Relaxed point defects in TiTcN2 (Pmmn)

Each is one defect in a periodic cell, named by the atoms that it adds and removes. Nearby atoms may have rearranged, and its site needn't be the most stable one. Unless it was free, the lattice is the bulk crystal's, which may come from another functional.

One N vacancy (N31Tc16Ti16), relaxed in r2SCAN:
63
Lattice="-5.7525 5.3994 4.9087 -5.7525 5.3994 -4.9087 -5.7525 -5.3994 -4.9087" pbc="T T T"
Tc -12.2 1.408 -6.92
Tc -9.371 1.408 -6.92
N -7.91 -0.017 -6.154
N -10.786 0.053 -6.161
N -7.926 -2.684 -6.149
N -13.635 2.719 -6.136
N -7.937 2.719 -6.136
Ti -6.478 -1.352 -5.297
Ti -9.351 -1.337 -5.295
Ti -15.098 4.05 -5.294
Ti -12.233 4.026 -5.303
Ti -9.339 4.026 -5.303
Ti -6.474 4.05 -5.294
Ti -10.786 1.367 -4.525
Ti -7.916 1.35 -4.534
N -6.478 -2.713 -3.681
N -9.343 0.006 -3.665
N -6.482 0.013 -3.674
N -12.227 2.689 -3.668
N -9.345 2.689 -3.668
N -6.469 2.681 -3.658
N -15.109 5.401 -3.702
N -12.225 5.428 -3.659
N -9.347 5.428 -3.659
N -6.463 5.401 -3.702
Tc -5.033 -1.462 -2.883
Tc -7.907 -1.351 -2.879
Tc -13.682 4.052 -2.872
Tc -10.786 4.053 -2.894
Tc -7.89 4.052 -2.872
Tc -5.033 4.063 -2.877
Tc -6.46 1.326 -2.032
Tc -3.607 1.326 -2.032
Tc -12.225 1.36 -2.033
Tc -9.347 1.36 -2.033
Tc -12.227 6.76 -2.028
Tc -9.345 6.76 -2.028
N -5.033 -0.103 -1.253
N -5.033 2.71 -1.254
N -10.786 -0.014 -1.249
N -7.934 -0.004 -1.241
N -2.133 -0.004 -1.241
N -10.786 2.72 -1.239
N -7.894 2.716 -1.24
N -10.786 5.388 -1.244
N -7.909 5.382 -1.246
N -10.786 8.115 -1.225
Ti -9.341 4.047 -0.389
Ti -6.468 4.062 -0.387
Ti -10.786 1.337 0.385
Ti -7.909 1.34 0.388
Ti -5.033 1.326 0.381
Ti -2.158 1.34 0.388
Ti -10.786 6.74 0.392
Ti -7.903 6.75 0.375
N -9.341 2.686 1.227
N -6.465 2.683 1.229
N -3.602 2.683 1.229
N -9.337 5.413 1.234
N -6.477 5.406 1.243
N -9.35 8.081 1.25
Tc -7.912 4.048 2.03
Tc -5.033 4.049 2.025
